Relaxed structures: P21/c Pt5Se4(10-2) on Pmmn Cu3Al(100)

1 cell of Pt5Se4(10-2) on 3 of Cu3Al(100), with [010] along [001]; the film is strained by −1.5% and −3.0% in the plane and +3.0% along its normal. The learned potential PET-MAD placed the film on the substrate, for up to three pairs of terminations. DFT then relaxed up to 6 Å on each side of the interface, with the rest of the substrate held and the rest of the film rigid, and the same atoms of each slab alone.

The interface (18 Al, 54 Cu, 30 Pt and 24 Se atoms), relaxed in r2SCAN+rVV10:
126
Lattice="4.4982 0 0 0 15.2882 0 0 0 40.32" pbc="T T F"
Al 3.758 2.546 7.433
Al 3.758 7.642 7.433
Al 3.758 12.738 7.433
Cu 1.508 1.272 7.525
Cu 1.505 3.82 7.526
Cu 3.753 5.094 7.525
Cu 1.508 6.368 7.525
Cu 1.505 8.916 7.526
Cu 3.753 10.19 7.525
Cu 1.508 11.464 7.525
Cu 1.505 14.012 7.526
Cu 3.753 15.286 7.525
Al 0.734 -0.001 9.59
Cu 2.978 1.283 9.6
Cu 0.72 2.546 9.603
Cu 2.976 3.812 9.598
Al 0.734 5.096 9.59
Cu 2.978 6.379 9.6
Cu 0.72 7.642 9.603
Cu 2.976 8.908 9.598
Al 0.734 10.192 9.59
Cu 2.978 11.475 9.6
Cu 0.72 12.738 9.603
Cu 2.976 14.004 9.598
Cu 3.748 -0.001 11.666
Cu 1.504 1.27 11.669
Al 3.743 2.549 11.671
Cu 1.504 3.824 11.669
Cu 3.748 5.095 11.666
Cu 1.504 6.366 11.669
Al 3.743 7.645 11.671
Cu 1.504 8.92 11.669
Cu 3.748 10.191 11.666
Cu 1.504 11.462 11.669
Al 3.743 12.741 11.671
Cu 1.504 14.016 11.669
Cu 2.985 6.371 13.727
Cu 0.756 7.649 13.74
Cu 2.99 14.011 13.731
Al 0.735 15.282 13.745
Cu 2.98 1.277 13.757
Cu 0.743 2.545 13.78
Cu 2.967 3.82 13.766
Al 0.723 5.087 13.752
Cu 2.972 8.918 13.76
Al 0.737 10.186 13.782
Cu 2.986 11.469 13.762
Cu 0.767 12.73 13.752
Cu 3.749 0 15.827
Cu 1.484 1.263 15.825
Al 3.725 2.572 15.847
Cu 3.723 5.106 15.84
Cu 1.517 6.362 15.79
Al 3.757 7.638 15.789
Al 3.763 12.746 15.814
Cu 1.55 14.017 15.812
Cu 1.501 3.826 15.866
Cu 1.499 8.914 15.889
Cu 3.759 10.213 15.865
Cu 1.538 11.43 15.874
Cu 2.925 1.312 17.838
Cu 3.056 8.965 17.834
Cu 0.765 12.671 17.79
Cu 0.719 2.516 17.928
Al 0.69 5.074 17.852
Cu 2.947 6.402 17.878
Cu 0.7 7.616 17.869
Cu 2.991 13.96 17.931
Al 0.764 15.247 17.876
Cu 2.934 3.847 18.008
Cu 3.057 11.474 17.991
Al 0.772 10.17 18.143
Se 3.401 0.578 20.021
Pt 1.269 6.113 19.981
Se 2.717 8.072 19.98
Pt 0.364 13.894 19.953
Se 2.097 12.105 20.238
Se 4.02 4.335 20.276
Pt 1.234 9.76 20.938
Pt 0.427 2.128 21.076
Pt 4.327 7.602 21.706
Pt 1.825 15.267 21.745
Pt 3.386 13.162 22.134
Pt 2.776 5.51 22.158
Se 4.4 10.903 22.588
Se 1.776 3.278 22.666
Pt 2.737 9.171 23.148
Pt 3.421 1.523 23.202
Se 1.433 7.138 23.413
Se 0.219 14.765 23.43
Se 3.576 4.995 24.611
Se 2.583 12.625 24.601
Pt 0.471 3.037 24.806
Pt 1.18 10.674 24.783
Se 2.176 1.329 25.279
Se 3.972 8.97 25.278
Pt 0.4 6.651 25.776
Pt 1.255 14.292 25.774
Pt 1.952 4.58 26.363
Pt 4.199 12.222 26.366
Pt 3.504 2.51 26.954
Pt 2.648 10.149 26.954
Se 4.423 0.184 27.45
Se 1.729 7.827 27.451
Pt 3.441 6.133 27.941
Pt 2.712 13.778 27.94
Se 0.324 4.167 28.142
Se 1.331 11.81 28.142
Se 2.495 2.006 29.323
Se 3.657 9.652 29.324
Pt 1.117 0.017 29.572
Pt 0.538 7.662 29.571
Se 2.199 5.935 30.108
Se 3.954 13.578 30.105
Pt 1.108 3.672 30.488
Pt 0.549 11.318 30.489
Pt 4.107 1.54 31.112
Pt 2.048 9.187 31.113
Pt 3.622 7.097 31.693
Pt 2.534 14.74 31.692
Se 4.374 4.755 32.385
Se 1.774 12.404 32.39
Pt 2.576 3.1 32.527
Pt 3.575 10.75 32.528
Se 1.193 1.096 32.925
Se 0.457 8.747 32.923

The strained slab of P21/c Pt5Se4(10-2) alone (30 Pt and 24 Se atoms), relaxed in r2SCAN+rVV10:
54
Lattice="4.4982 0 0 0 15.2882 0 0 0 26.88" pbc="T T F"
Se 3.441 0.411 6.932
Se 2.745 8.055 6.93
Pt 1.35 6.077 7.284
Pt 0.338 13.722 7.285
Se 4.066 4.418 7.437
Se 2.121 12.062 7.437
Pt 0.312 2.058 8.131
Pt 1.376 9.703 8.13
Pt 4.336 7.614 8.742
Pt 1.85 15.258 8.743
Pt 2.81 5.492 9.337
Pt 3.377 13.135 9.338
Se 1.727 3.223 9.716
Se 4.46 10.867 9.716
Pt 3.385 1.503 10.255
Pt 2.801 9.147 10.253
Se 1.429 7.147 10.505
Se 0.26 14.791 10.507
Se 3.593 4.992 11.672
Se 2.595 12.632 11.672
Pt 0.476 3.027 11.865
Pt 1.212 10.668 11.865
Se 2.194 1.332 12.354
Se 3.99 8.974 12.352
Pt 1.273 14.295 12.849
Pt 0.418 6.655 12.851
Pt 1.97 4.584 13.437
Pt 4.217 12.226 13.44
Pt 3.522 2.513 14.029
Pt 2.666 10.153 14.029
Se 4.441 0.187 14.525
Se 1.747 7.831 14.526
Pt 3.459 6.137 15.016
Pt 2.729 13.781 15.014
Se 0.342 4.171 15.217
Se 1.348 11.814 15.216
Se 2.513 2.01 16.398
Se 3.675 9.655 16.398
Pt 1.135 0.021 16.646
Pt 0.556 7.665 16.646
Se 2.216 5.938 17.183
Se 3.972 13.582 17.18
Pt 1.125 3.676 17.562
Pt 0.567 11.322 17.564
Pt 4.125 1.544 18.186
Pt 2.066 9.191 18.188
Pt 3.64 7.1 18.768
Pt 2.552 14.744 18.767
Se 4.392 4.758 19.46
Se 1.792 12.408 19.465
Pt 2.594 3.103 19.601
Pt 3.593 10.754 19.603
Se 1.211 1.1 19.999
Se 0.474 8.751 19.998
